Relaxed structures from a DFT study of Re at the coincidence interface of Mo(110) with Al-terminated α-Al2O3(0001)

They can include metastable forms and reference structures, such as a clean host or a free molecule. Learned potentials proposed many of the starting structures, and made any amorphous part.

A periodic cell (Al32Mo69O48Re), relaxed in r2SCAN with the first 27 atoms held:
150
Lattice="6.3667 5.1451 0 -5.4572 7.7176 0 0.1768 0.0924 24.0714" pbc="T T T"
O 5.239 6.445 20.442
O 1.099 3.025 20.467
O 3.167 4.872 20.519
O 0.704 5.77 20.513
O -1.648 6.896 20.548
O 0.429 8.667 20.546
O -2.083 9.647 20.523
O 0.149 11.355 20.457
O -1.373 4.248 20.568
O 2.981 7.551 20.59
O -4.165 8.044 20.561
O 2.474 10.257 20.609
Al -0.515 2.808 21.089
Al 4.003 3.462 21.083
Al -3.272 6.664 21.111
Al 1.34 7.282 21.09
Mo -1.256 5.036 23.339
Mo 3.264 7.663 23.337
Mo 2.335 2.534 23.378
Mo 1.412 5.126 23.393
Mo -4.881 7.73 23.399
Mo 2.358 10.253 23.37
Mo 4.191 5.142 23.454
Mo -2.11 7.685 23.47
Mo -0.348 10.283 23.501
Mo 0.545 7.733 23.584
Mo -0.367 2.527 23.663
Mo 1.307 1.152 1.522
Mo 3.082 3.738 1.489
Mo -2.378 3.753 1.502
Mo 0.387 3.765 1.546
Mo -3.253 6.31 1.481
Mo -0.544 6.299 1.533
Mo 2.194 6.322 1.507
Mo -1.461 8.906 1.547
Mo 1.31 8.889 1.542
Mo 0.392 11.459 1.496
Mo 4.891 6.29 1.573
Mo -0.537 2.457 3.762
Mo 2.19 2.453 3.766
Mo -1.454 5.024 3.753
Mo 1.282 5.024 3.759
Mo 4.01 5.023 3.755
Mo -5.079 7.599 3.762
Mo -2.355 7.596 3.766
Mo 0.373 7.598 3.766
Mo 3.096 7.608 3.772
Mo -0.541 10.178 3.758
Mo 2.192 10.177 3.759
Mo 1.273 1.165 5.984
Mo -2.36 3.74 5.993
Mo 0.371 3.745 5.994
Mo 3.108 3.747 6.003
Mo -3.267 6.312 5.986
Mo -0.535 6.324 5.995
Mo 2.189 6.313 5.988
Mo 4.908 6.308 5.992
Mo -1.457 8.89 5.994
Mo 1.268 8.887 6.007
Mo 0.375 11.451 5.989
Mo -0.545 2.447 8.205
Mo 2.217 2.456 8.218
Mo -1.449 5.037 8.217
Mo 1.285 5.043 8.225
Mo 3.999 5.02 8.198
Mo -5.123 7.584 8.212
Mo -2.361 7.606 8.225
Mo 0.374 7.613 8.192
Mo 3.094 7.592 8.237
Mo 2.181 10.168 8.229
Mo -0.543 10.166 8.251
Mo 1.189 1.12 10.361
Mo -2.341 3.743 10.409
Mo 0.457 3.766 10.39
Mo 2.196 6.286 10.388
Mo -3.244 6.359 10.436
Mo -0.531 6.376 10.441
Mo 0.378 11.435 10.428
Mo 3.116 3.69 10.488
Mo 4.885 6.271 10.504
Re -1.45 8.885 10.469
Mo 1.282 8.904 10.521
Mo 2.147 1.954 12.392
Mo -0.476 2.6 12.366
Mo -1.405 5.034 12.385
Mo 2.332 10.315 12.431
Al 2.978 7.675 12.853
Al 1.682 4.67 13.146
Al 6.068 5.107 13.15
Al -0.922 8.471 13.253
O 0.469 1.571 13.944
O 0.016 4.355 13.917
O 2.312 6.221 13.869
O 4.426 7.629 13.945
O 1.926 8.793 13.936
O 2.458 3.273 14.033
O -0.218 7.028 13.999
O -2.625 8.38 13.977
O 1.628 11.583 13.956
O 4.591 4.994 14.063
O -2.303 5.582 14.065
O -0.387 9.952 14.073
Al 4.079 3.499 14.916
Al -3.241 6.829 14.94
Al 1.276 7.36 14.963
Al -0.554 2.894 15.063
Al 3.791 6.197 15.247
Al 1.948 1.8 15.336
Al -0.844 5.689 15.283
Al 1.017 10.102 15.281
O 3.19 4.686 16.139
O 0.757 5.951 16.134
O -4.091 7.947 16.125
O 0.9 3.055 16.186
O -1.359 4.092 16.157
O 5.309 6.636 16.185
O -1.831 6.949 16.212
O 2.752 7.521 16.157
O 0.496 8.532 16.189
O -1.966 9.848 16.201
O 2.568 10.494 16.175
O 0.025 11.397 16.206
Al 1.621 4.595 17.05
Al 6.158 5.221 17.05
Al 3.417 9.085 17.039
Al -1.114 8.454 17.085
Al 4.1 3.475 17.55
Al -0.445 2.838 17.622
Al -3.181 6.682 17.578
Al 1.366 7.348 17.568
O 0.415 1.424 18.338
O 0.22 4.394 18.345
O 4.764 5.025 18.325
O 2.482 3.381 18.352
O -2.338 5.301 18.396
O 2.223 5.959 18.359
O -0.251 7.216 18.381
O 4.296 7.891 18.378
O -2.521 8.231 18.373
O 2.046 8.876 18.38
O -0.518 9.779 18.368
O 1.579 11.721 18.378
Al 1.913 1.763 19.394
Al -0.792 5.646 19.41
Al 3.762 6.284 19.382
Al 1.003 10.111 19.411
Al 1.652 4.523 19.628
Al 6.167 5.148 19.634
Al -1.102 8.386 19.675
Al 3.473 9.05 19.674

A periodic cell (Al32Mo69O48Re), relaxed in r2SCAN with the first 27 atoms held:
150
Lattice="6.3667 5.1451 0 -5.4572 7.7176 0 0.1768 0.0924 24.0714" pbc="T T T"
O 5.239 6.445 20.442
O 1.099 3.025 20.467
O 3.167 4.872 20.519
O 0.704 5.77 20.513
O -1.648 6.896 20.548
O 0.429 8.667 20.546
O -2.083 9.647 20.523
O 0.149 11.355 20.457
O -1.373 4.248 20.568
O 2.981 7.551 20.59
O -4.165 8.044 20.561
O 2.474 10.257 20.609
Al -0.515 2.808 21.089
Al 4.003 3.462 21.083
Al -3.272 6.664 21.111
Al 1.34 7.282 21.09
Mo -1.256 5.036 23.339
Mo 3.264 7.663 23.337
Mo 2.335 2.534 23.378
Mo 1.412 5.126 23.393
Mo -4.881 7.73 23.399
Mo 2.358 10.253 23.37
Mo 4.191 5.142 23.454
Mo -2.11 7.685 23.47
Mo -0.348 10.283 23.501
Mo 0.545 7.733 23.584
Mo -0.367 2.527 23.663
Mo 1.306 1.149 1.52
Mo 3.081 3.735 1.487
Mo -2.379 3.75 1.5
Mo 0.386 3.763 1.545
Mo -3.255 6.307 1.479
Mo -0.545 6.296 1.531
Mo 2.193 6.319 1.505
Mo -1.462 8.904 1.546
Mo 1.309 8.887 1.541
Mo 0.39 11.457 1.494
Mo 4.89 6.287 1.571
Mo -1.457 5.021 3.749
Mo -0.538 2.452 3.757
Mo 2.188 2.45 3.763
Mo 1.281 5.02 3.754
Mo 4.009 5.019 3.753
Mo -5.08 7.594 3.761
Mo -2.358 7.591 3.762
Mo 0.371 7.595 3.762
Mo 3.096 7.603 3.768
Mo -0.543 10.174 3.755
Mo 2.188 10.173 3.754
Mo 1.268 1.159 5.98
Mo -2.364 3.729 5.983
Mo 0.365 3.738 5.987
Mo 3.103 3.741 5.998
Mo -3.268 6.307 5.988
Mo -0.535 6.315 5.984
Mo 2.188 6.304 5.98
Mo 4.905 6.3 5.989
Mo -1.461 8.884 5.986
Mo 1.269 8.881 5.997
Mo 0.37 11.443 5.99
Mo -0.549 2.442 8.205
Mo 2.21 2.45 8.212
Mo -1.451 5.027 8.209
Mo 1.283 5.035 8.213
Mo 3.995 5.013 8.202
Mo -5.126 7.58 8.212
Mo -2.367 7.591 8.2
Mo 0.374 7.607 8.172
Mo 3.092 7.581 8.232
Mo -0.544 10.159 8.239
Mo 2.175 10.154 8.221
Mo 1.192 1.103 10.37
Mo -2.357 3.733 10.413
Mo 0.455 3.763 10.383
Mo -3.259 6.336 10.412
Re -0.55 6.332 10.383
Mo 2.17 6.276 10.387
Mo 0.376 11.422 10.434
Mo 3.106 3.687 10.489
Mo 4.887 6.27 10.502
Mo -1.454 8.855 10.463
Mo 1.28 8.873 10.512
Mo 2.129 1.966 12.399
Mo -0.479 2.617 12.366
Mo -1.391 5.072 12.366
Mo 2.314 10.315 12.423
Al 2.977 7.682 12.857
Al 1.696 4.666 13.159
Al 6.064 5.117 13.151
Al -0.929 8.482 13.29
O 0.459 1.58 13.949
O 0.018 4.365 13.909
O 2.31 6.227 13.867
O 4.425 7.64 13.945
O 1.926 8.798 13.94
O 2.463 3.274 14.048
O -0.22 7.035 14.013
O -2.635 8.388 13.991
O 1.627 11.589 13.952
O 4.588 5 14.068
O -2.299 5.59 14.051
O -0.385 9.961 14.091
Al 4.081 3.506 14.928
Al -3.243 6.83 14.938
Al 1.278 7.364 14.968
Al -0.554 2.898 15.062
Al 1.949 1.803 15.344
Al -0.844 5.694 15.282
Al 3.792 6.203 15.252
Al 1.019 10.106 15.288
O 3.191 4.692 16.144
O 0.758 5.953 16.136
O -4.092 7.948 16.129
O 0.899 3.06 16.189
O -1.359 4.098 16.154
O 5.309 6.641 16.188
O -1.833 6.952 16.212
O 2.753 7.524 16.159
O 0.499 8.535 16.196
O -1.966 9.852 16.211
O 2.571 10.497 16.173
O 0.027 11.402 16.212
Al 3.42 9.088 17.041
Al 1.621 4.599 17.053
Al 6.158 5.225 17.053
Al -1.113 8.456 17.089
Al -0.444 2.839 17.623
Al 4.101 3.476 17.556
Al -3.181 6.686 17.578
Al 1.367 7.35 17.571
O 0.416 1.425 18.34
O 0.219 4.396 18.346
O 4.764 5.028 18.327
O 2.482 3.383 18.355
O -2.338 5.302 18.395
O 2.223 5.962 18.36
O -0.252 7.217 18.382
O 4.297 7.894 18.378
O -2.521 8.232 18.375
O 2.047 8.878 18.38
O -0.517 9.78 18.371
O 1.579 11.722 18.38
Al 1.913 1.763 19.396
Al -0.792 5.646 19.411
Al 3.762 6.285 19.383
Al 1.004 10.112 19.413
Al 1.651 4.523 19.629
Al 6.167 5.148 19.635
Al -1.102 8.386 19.676
Al 3.473 9.051 19.674

A periodic cell (Al32Mo69O48Re), relaxed in r2SCAN with the first 27 atoms held:
150
Lattice="6.3667 5.1451 0 -5.4572 7.7176 0 0.1768 0.0924 24.0714" pbc="T T T"
O 5.239 6.445 20.442
O 1.099 3.025 20.467
O 3.167 4.872 20.519
O 0.704 5.77 20.513
O -1.648 6.896 20.548
O 0.429 8.667 20.546
O -2.083 9.647 20.523
O 0.149 11.355 20.457
O -1.373 4.248 20.568
O 2.981 7.551 20.59
O -4.165 8.044 20.561
O 2.474 10.257 20.609
Al -0.515 2.808 21.089
Al 4.003 3.462 21.083
Al -3.272 6.664 21.111
Al 1.34 7.282 21.09
Mo -1.256 5.036 23.339
Mo 3.264 7.663 23.337
Mo 2.335 2.534 23.378
Mo 1.412 5.126 23.393
Mo -4.881 7.73 23.399
Mo 2.358 10.253 23.37
Mo 4.191 5.142 23.454
Mo -2.11 7.685 23.47
Mo -0.348 10.283 23.501
Mo 0.545 7.733 23.584
Mo -0.367 2.527 23.663
Mo 1.309 1.148 1.521
Mo -2.375 3.748 1.5
Mo 3.085 3.734 1.486
Mo 0.39 3.761 1.546
Mo -3.25 6.306 1.478
Mo -0.541 6.294 1.531
Mo 2.197 6.318 1.506
Mo -1.458 8.903 1.546
Mo 1.314 8.885 1.54
Mo 0.394 11.455 1.494
Mo 4.895 6.284 1.57
Mo -0.531 2.449 3.759
Mo 2.197 2.446 3.763
Mo -1.448 5.016 3.751
Mo 1.29 5.015 3.754
Mo 4.018 5.015 3.754
Mo -5.071 7.59 3.759
Mo -2.348 7.588 3.762
Mo 0.38 7.59 3.764
Mo 3.106 7.597 3.767
Mo -0.535 10.171 3.754
Mo 2.198 10.169 3.753
Mo 1.28 1.154 5.978
Mo -2.349 3.726 5.991
Mo 0.379 3.732 5.988
Mo 3.117 3.736 5.996
Mo -3.256 6.302 5.984
Mo -0.519 6.308 5.983
Mo 2.203 6.299 5.983
Mo 4.922 6.292 5.992
Mo -1.449 8.879 5.986
Mo 1.28 8.871 5.992
Mo 0.386 11.434 5.992
Mo -0.529 2.429 8.212
Mo 2.221 2.444 8.215
Mo -1.436 5.02 8.205
Mo 1.299 5.026 8.216
Mo 4.017 5 8.199
Mo -5.097 7.575 8.214
Mo -2.342 7.59 8.187
Mo 0.389 7.6 8.179
Mo 3.111 7.571 8.229
Mo -0.527 10.157 8.237
Mo 2.196 10.153 8.226
Mo 1.223 1.059 10.392
Mo -2.341 3.725 10.41
Mo 0.461 3.762 10.382
Re -3.226 6.302 10.381
Mo 2.218 6.278 10.379
Mo -0.521 6.35 10.415
Mo 0.4 11.411 10.44
Mo 3.116 3.675 10.491
Mo 4.909 6.249 10.506
Mo -1.456 8.871 10.451
Mo 1.3 8.882 10.505
Mo 2.111 1.993 12.404
Mo -0.481 2.608 12.366
Mo -1.412 5.049 12.369
Mo 2.318 10.351 12.414
Al 2.965 7.69 12.858
Al 1.674 4.679 13.151
Al 6.042 5.121 13.152
Al -0.94 8.485 13.288
O -0.001 4.369 13.908
O 2.301 6.232 13.868
O 4.416 7.639 13.943
O 1.916 8.806 13.929
O 1.618 11.6 13.945
O 0.45 1.584 13.955
O -2.315 5.602 14.048
O -0.229 7.04 14.015
O -2.645 8.398 13.987
O 2.449 3.289 14.054
O 4.575 5.005 14.073
O -0.396 9.967 14.087
Al 4.07 3.511 14.929
Al -3.252 6.841 14.938
Al 1.27 7.37 14.966
Al -0.565 2.903 15.063
Al 1.94 1.809 15.345
Al -0.853 5.7 15.279
Al 3.782 6.207 15.254
Al 1.01 10.11 15.284
O 3.185 4.696 16.149
O 0.751 5.958 16.135
O -4.1 7.954 16.129
O 0.89 3.065 16.19
O -1.369 4.105 16.151
O 5.3 6.645 16.189
O -1.84 6.957 16.211
O 2.745 7.53 16.157
O 0.492 8.54 16.193
O -1.974 9.856 16.211
O 2.562 10.502 16.17
O 0.02 11.405 16.21
Al 3.413 9.094 17.039
Al 1.614 4.603 17.053
Al 6.151 5.228 17.052
Al -1.119 8.46 17.088
Al -0.448 2.841 17.624
Al 4.096 3.479 17.556
Al -3.186 6.688 17.578
Al 1.363 7.352 17.569
O 0.413 1.427 18.34
O 0.215 4.397 18.346
O 4.761 5.029 18.328
O 2.478 3.384 18.355
O -2.342 5.305 18.395
O 2.219 5.964 18.36
O -0.255 7.219 18.381
O 4.293 7.896 18.378
O -2.524 8.234 18.375
O 2.044 8.88 18.38
O -0.52 9.782 18.371
O 1.576 11.723 18.379
Al 1.912 1.764 19.395
Al -0.793 5.647 19.41
Al 3.76 6.286 19.383
Al 1.002 10.113 19.412
Al 1.65 4.524 19.629
Al 6.167 5.149 19.635
Al -1.103 8.386 19.676
Al 3.473 9.051 19.674

A periodic cell (Al32Mo69O48Re), relaxed in r2SCAN with the first 27 atoms held:
150
Lattice="6.3667 5.1451 0 -5.4572 7.7176 0 0.1768 0.0924 24.0714" pbc="T T T"
O 5.239 6.445 20.442
O 1.099 3.025 20.467
O 3.167 4.872 20.519
O 0.704 5.77 20.513
O -1.648 6.896 20.548
O 0.429 8.667 20.546
O -2.083 9.647 20.523
O 0.149 11.355 20.457
O -1.373 4.248 20.568
O 2.981 7.551 20.59
O -4.165 8.044 20.561
O 2.474 10.257 20.609
Al -0.515 2.808 21.089
Al 4.003 3.462 21.083
Al -3.272 6.664 21.111
Al 1.34 7.282 21.09
Mo -1.256 5.036 23.339
Mo 3.264 7.663 23.337
Mo 2.335 2.534 23.378
Mo 1.412 5.126 23.393
Mo -4.881 7.73 23.399
Mo 2.358 10.253 23.37
Mo 4.191 5.142 23.454
Mo -2.11 7.685 23.47
Mo -0.348 10.283 23.501
Mo 0.545 7.733 23.584
Mo -0.367 2.527 23.663
Mo 1.308 1.154 1.52
Mo 3.084 3.739 1.487
Mo -2.376 3.755 1.501
Mo 0.388 3.768 1.544
Mo -3.251 6.312 1.48
Mo -0.542 6.301 1.532
Mo 2.195 6.323 1.506
Mo -1.459 8.908 1.546
Mo 1.313 8.89 1.54
Mo 0.393 11.46 1.494
Mo 4.893 6.291 1.571
Mo -0.535 2.461 3.759
Mo 2.193 2.456 3.761
Mo -1.451 5.028 3.752
Mo 1.284 5.029 3.754
Mo 4.013 5.026 3.753
Mo -5.076 7.601 3.759
Mo -2.353 7.599 3.763
Mo 0.375 7.602 3.764
Mo 3.1 7.611 3.768
Mo -0.536 10.179 3.753
Mo 2.195 10.18 3.756
Mo 1.275 1.172 5.977
Mo -2.354 3.744 5.991
Mo 0.375 3.75 5.99
Mo 3.113 3.754 5.99
Mo -3.261 6.319 5.985
Mo -0.532 6.329 5.992
Mo 2.195 6.317 5.983
Mo 4.913 6.313 5.985
Mo -1.456 8.896 5.992
Mo 1.276 8.889 6.001
Mo 0.379 11.451 5.987
Mo -0.539 2.455 8.202
Mo 2.214 2.461 8.219
Mo -1.446 5.044 8.217
Mo 1.291 5.05 8.216
Mo 4.004 5.021 8.191
Mo -5.12 7.591 8.194
Mo -2.365 7.611 8.213
Mo 0.38 7.621 8.189
Mo 3.104 7.594 8.231
Mo -0.531 10.174 8.235
Mo 2.191 10.171 8.225
Re 1.204 1.148 10.338
Mo -2.336 3.742 10.405
Mo 0.467 3.778 10.389
Mo 2.202 6.286 10.381
Mo -3.247 6.394 10.447
Mo -0.525 6.38 10.429
Mo 0.405 11.462 10.419
Mo 3.13 3.704 10.491
Mo 4.907 6.278 10.495
Mo -1.442 8.916 10.46
Mo 1.317 8.91 10.51
Mo 2.146 1.946 12.4
Mo -0.47 2.59 12.354
Mo -1.399 5.04 12.379
Mo 2.352 10.319 12.432
Al 2.971 7.679 12.854
Al 1.682 4.666 13.152
Al 6.054 5.093 13.152
Al -0.919 8.468 13.282
O 0.461 1.555 13.937
O 0.014 4.353 13.916
O 2.31 6.221 13.87
O 4.429 7.628 13.933
O 1.92 8.791 13.941
O 2.454 3.269 14.04
O -0.22 7.021 14.015
O -2.63 8.381 13.985
O 1.626 11.58 13.957
O 4.581 4.988 14.066
O -2.307 5.582 14.061
O -0.391 9.951 14.089
Al 4.074 3.496 14.926
Al -3.246 6.823 14.945
Al 1.278 7.357 14.97
Al -0.558 2.891 15.057
Al 3.788 6.194 15.248
Al 1.945 1.796 15.343
Al -0.845 5.686 15.285
Al 1.017 10.099 15.283
O 3.188 4.684 16.144
O 0.757 5.948 16.139
O -4.093 7.944 16.128
O 0.896 3.052 16.185
O -1.362 4.09 16.155
O 5.306 6.633 16.182
O -1.834 6.946 16.214
O 2.752 7.518 16.158
O 0.497 8.529 16.195
O -1.97 9.846 16.208
O 2.567 10.492 16.176
O 0.024 11.396 16.21
Al 3.417 9.083 17.041
Al 1.62 4.593 17.053
Al 6.155 5.22 17.051
Al -1.115 8.452 17.088
Al -0.447 2.836 17.621
Al 4.1 3.473 17.554
Al -3.182 6.681 17.581
Al 1.365 7.346 17.571
O 0.414 1.423 18.338
O 0.218 4.392 18.345
O 4.763 5.025 18.326
O 2.481 3.379 18.354
O -2.339 5.299 18.396
O 2.222 5.958 18.361
O -0.253 7.215 18.383
O 4.295 7.89 18.378
O -2.522 8.229 18.375
O 2.046 8.875 18.381
O -0.518 9.777 18.37
O 1.578 11.719 18.38
Al 1.912 1.762 19.395
Al -0.792 5.645 19.411
Al 3.761 6.284 19.383
Al 1.003 10.111 19.412
Al 1.651 4.523 19.629
Al 6.167 5.148 19.634
Al -1.103 8.386 19.676
Al 3.473 9.05 19.674

A periodic cell (Al32Mo69O48Re), relaxed in r2SCAN with the first 27 atoms held:
150
Lattice="6.3667 5.1451 0 -5.4572 7.7176 0 0.1768 0.0924 24.0714" pbc="T T T"
O 5.239 6.445 20.442
O 1.099 3.025 20.467
O 3.167 4.872 20.519
O 0.704 5.77 20.513
O -1.648 6.896 20.548
O 0.429 8.667 20.546
O -2.083 9.647 20.523
O 0.149 11.355 20.457
O -1.373 4.248 20.568
O 2.981 7.551 20.59
O -4.165 8.044 20.561
O 2.474 10.257 20.609
Al -0.515 2.808 21.089
Al 4.003 3.462 21.083
Al -3.272 6.664 21.111
Al 1.34 7.282 21.09
Mo -1.256 5.036 23.339
Mo 3.264 7.663 23.337
Mo 2.335 2.534 23.378
Mo 1.412 5.126 23.393
Mo -4.881 7.73 23.399
Mo 2.358 10.253 23.37
Mo 4.191 5.142 23.454
Mo -2.11 7.685 23.47
Mo -0.348 10.283 23.501
Mo 0.545 7.733 23.584
Mo -0.367 2.527 23.663
Mo 1.303 1.15 1.521
Mo 3.079 3.736 1.488
Mo -2.382 3.752 1.5
Mo 0.383 3.764 1.546
Mo -3.257 6.308 1.48
Mo -0.547 6.297 1.532
Mo 2.191 6.32 1.506
Mo -1.464 8.905 1.546
Mo 1.307 8.887 1.542
Mo 0.388 11.458 1.494
Mo 4.887 6.288 1.571
Mo -0.546 2.455 3.76
Mo 2.182 2.452 3.764
Mo -1.462 5.022 3.751
Mo 1.275 5.021 3.755
Mo 4.004 5.02 3.754
Mo -5.087 7.598 3.761
Mo -2.364 7.593 3.763
Mo 0.365 7.596 3.763
Mo 3.09 7.605 3.769
Mo -0.549 10.176 3.757
Mo 2.183 10.176 3.755
Mo 1.258 1.163 5.981
Mo -2.373 3.737 5.992
Mo 0.357 3.741 5.989
Mo 3.095 3.744 6
Mo -3.276 6.313 5.983
Mo -0.546 6.316 5.987
Mo 2.179 6.307 5.983
Mo 4.895 6.305 5.991
Mo -1.472 8.885 5.986
Mo 1.261 8.881 5.997
Mo 0.362 11.444 5.992
Mo -0.563 2.449 8.211
Mo 2.2 2.455 8.211
Mo -1.463 5.028 8.218
Mo 1.27 5.041 8.223
Mo 3.987 5.015 8.201
Mo -5.139 7.588 8.207
Mo -2.38 7.593 8.213
Mo 0.354 7.599 8.17
Mo 3.078 7.585 8.233
Mo -0.553 10.159 8.229
Mo 2.159 10.159 8.227
Mo 1.176 1.104 10.369
Mo -2.381 3.747 10.427
Mo 0.446 3.775 10.392
Mo -3.279 6.332 10.412
Mo 2.175 6.299 10.382
Mo -0.548 6.361 10.447
Mo 0.364 11.449 10.439
Mo 3.101 3.684 10.485
Mo 4.866 6.285 10.503
Mo -1.456 8.887 10.457
Re 1.261 8.887 10.464
Mo 2.115 1.961 12.397
Mo -0.493 2.614 12.371
Mo -1.444 5.024 12.388
Mo 2.13 10.241 12.383
Al 2.988 7.663 12.852
Al 1.675 4.666 13.149
Al 6.074 5.1 13.141
Al -0.938 8.461 13.286
O 0.462 1.572 13.941
O 0.017 4.355 13.92
O 2.313 6.218 13.864
O 1.944 8.788 13.93
O 2.464 3.272 14.037
O -0.205 7.039 14.021
O 4.424 7.63 13.958
O -2.637 8.382 13.988
O 1.63 11.571 13.955
O 4.598 4.994 14.062
O -2.27 5.586 14.076
O -0.368 9.952 14.066
Al 4.083 3.5 14.914
Al -3.237 6.816 14.931
Al 1.288 7.361 14.969
Al -0.549 2.896 15.066
Al 3.8 6.196 15.248
Al 1.951 1.794 15.341
Al -0.834 5.692 15.286
Al 1.021 10.109 15.299
O 3.196 4.686 16.14
O 0.766 5.953 16.14
O -4.088 7.939 16.125
O 0.907 3.053 16.188
O -1.35 4.091 16.167
O 5.314 6.635 16.187
O -1.827 6.95 16.216
O 2.758 7.521 16.157
O 0.505 8.536 16.194
O -1.958 9.846 16.198
O 2.575 10.49 16.177
O 0.027 11.398 16.208
Al 3.425 9.084 17.043
Al 1.627 4.595 17.052
Al 6.162 5.223 17.052
Al -1.109 8.453 17.087
Al -0.443 2.84 17.623
Al 4.103 3.475 17.55
Al -3.178 6.684 17.575
Al 1.37 7.347 17.571
O 0.417 1.424 18.339
O 0.223 4.394 18.347
O 4.766 5.026 18.326
O 2.485 3.381 18.352
O -2.337 5.301 18.397
O 2.226 5.959 18.36
O -0.249 7.217 18.382
O 4.298 7.891 18.38
O -2.519 8.233 18.373
O 2.049 8.876 18.381
O -0.515 9.779 18.368
O 1.581 11.721 18.378
Al 1.914 1.762 19.395
Al -0.791 5.646 19.411
Al 3.763 6.284 19.383
Al 1.004 10.111 19.412
Al 1.652 4.523 19.629
Al 6.168 5.148 19.634
Al -1.102 8.386 19.675
Al 3.474 9.051 19.675

A periodic cell (Al32Mo69O48Re), relaxed in r2SCAN with the first 27 atoms held:
150
Lattice="6.3667 5.1451 0 -5.4572 7.7176 0 0.1768 0.0924 24.0714" pbc="T T T"
O 5.239 6.445 20.442
O 1.099 3.025 20.467
O 3.167 4.872 20.519
O 0.704 5.77 20.513
O -1.648 6.896 20.548
O 0.429 8.667 20.546
O -2.083 9.647 20.523
O 0.149 11.355 20.457
O -1.373 4.248 20.568
O 2.981 7.551 20.59
O -4.165 8.044 20.561
O 2.474 10.257 20.609
Al -0.515 2.808 21.089
Al 4.003 3.462 21.083
Al -3.272 6.664 21.111
Al 1.34 7.282 21.09
Mo -1.256 5.036 23.339
Mo 3.264 7.663 23.337
Mo 2.335 2.534 23.378
Mo 1.412 5.126 23.393
Mo -4.881 7.73 23.399
Mo 2.358 10.253 23.37
Mo 4.191 5.142 23.454
Mo -2.11 7.685 23.47
Mo -0.348 10.283 23.501
Mo 0.545 7.733 23.584
Mo -0.367 2.527 23.663
Mo 1.31 1.153 1.522
Mo 3.086 3.738 1.488
Mo -2.375 3.753 1.501
Mo 0.389 3.764 1.547
Mo -3.25 6.31 1.48
Mo -0.54 6.299 1.533
Mo 2.197 6.321 1.506
Mo -1.458 8.906 1.547
Mo 1.314 8.888 1.541
Mo 0.395 11.459 1.495
Mo 4.894 6.289 1.572
Mo -0.532 2.458 3.759
Mo 2.196 2.453 3.764
Mo -1.449 5.025 3.753
Mo 1.29 5.023 3.758
Mo 4.017 5.022 3.754
Mo -5.072 7.598 3.76
Mo -2.348 7.595 3.763
Mo 0.38 7.597 3.764
Mo 3.104 7.607 3.771
Mo -0.534 10.177 3.757
Mo 2.197 10.177 3.757
Mo 1.283 1.17 5.976
Mo -2.35 3.74 5.992
Mo 0.379 3.745 5.989
Mo 3.119 3.746 6.001
Mo -3.257 6.315 5.988
Mo -0.522 6.32 5.991
Mo 2.202 6.31 5.987
Mo 4.92 6.305 5.993
Mo -1.45 8.886 5.985
Mo 1.281 8.885 6.003
Mo 0.382 11.448 5.991
Mo -0.534 2.448 8.21
Mo 2.225 2.461 8.215
Mo -1.437 5.035 8.214
Mo 1.3 5.038 8.227
Mo 4.015 5.017 8.196
Mo -5.107 7.589 8.213
Mo -2.346 7.604 8.21
Mo 0.388 7.61 8.184
Mo 3.11 7.587 8.238
Mo -0.523 10.17 8.243
Mo 2.191 10.169 8.22
Mo 1.208 1.113 10.371
Mo -2.349 3.749 10.417
Mo 0.462 3.77 10.392
Mo -3.235 6.347 10.413
Mo 2.215 6.276 10.384
Mo -0.515 6.366 10.44
Re 0.415 11.475 10.41
Mo 3.147 3.687 10.51
Mo 4.902 6.264 10.509
Mo -1.438 8.905 10.459
Mo 1.295 8.902 10.495
Mo 2.116 1.968 12.405
Mo -0.486 2.606 12.373
Mo -1.423 5.043 12.382
Mo 2.242 10.321 12.402
Al 2.97 7.688 12.854
Al 6.032 5.079 13.104
Al 1.671 4.673 13.152
Al -0.941 8.469 13.288
O 0.451 1.567 13.938
O 0.006 4.359 13.918
O 2.301 6.228 13.863
O 4.416 7.633 13.947
O 1.924 8.803 13.93
O 2.449 3.276 14.043
O -0.224 7.031 14.017
O -2.643 8.385 13.99
O 1.611 11.59 13.95
O 4.574 4.993 14.054
O -2.306 5.587 14.062
O -0.392 9.954 14.082
Al 4.071 3.503 14.92
Al -3.255 6.826 14.935
Al 1.274 7.364 14.966
Al -0.56 2.894 15.063
Al 3.787 6.199 15.243
Al 1.94 1.797 15.344
Al -0.85 5.692 15.285
Al 1.01 10.106 15.287
O 3.186 4.69 16.14
O 0.754 5.953 16.137
O -4.098 7.945 16.129
O 0.894 3.055 16.189
O -1.363 4.094 16.159
O 5.303 6.636 16.184
O -1.839 6.95 16.213
O 2.748 7.523 16.155
O 0.494 8.535 16.192
O -1.972 9.849 16.206
O 2.562 10.495 16.173
O 0.019 11.4 16.207
Al 6.152 5.223 17.05
Al 3.414 9.087 17.039
Al 1.618 4.597 17.051
Al -1.118 8.454 17.086
Al -0.448 2.839 17.623
Al 4.097 3.475 17.552
Al -3.185 6.685 17.576
Al 1.363 7.348 17.569
O 0.412 1.424 18.339
O 0.217 4.395 18.346
O 4.761 5.026 18.326
O 2.479 3.382 18.353
O -2.341 5.302 18.396
O 2.221 5.96 18.36
O -0.254 7.217 18.381
O 4.293 7.892 18.379
O -2.524 8.232 18.375
O 2.044 8.876 18.38
O -0.519 9.779 18.369
O 1.575 11.72 18.378
Al 1.912 1.763 19.394
Al -0.793 5.646 19.41
Al 3.761 6.285 19.382
Al 1.003 10.112 19.411
Al 1.651 4.523 19.628
Al 6.167 5.148 19.634
Al -1.103 8.386 19.675
Al 3.473 9.051 19.674
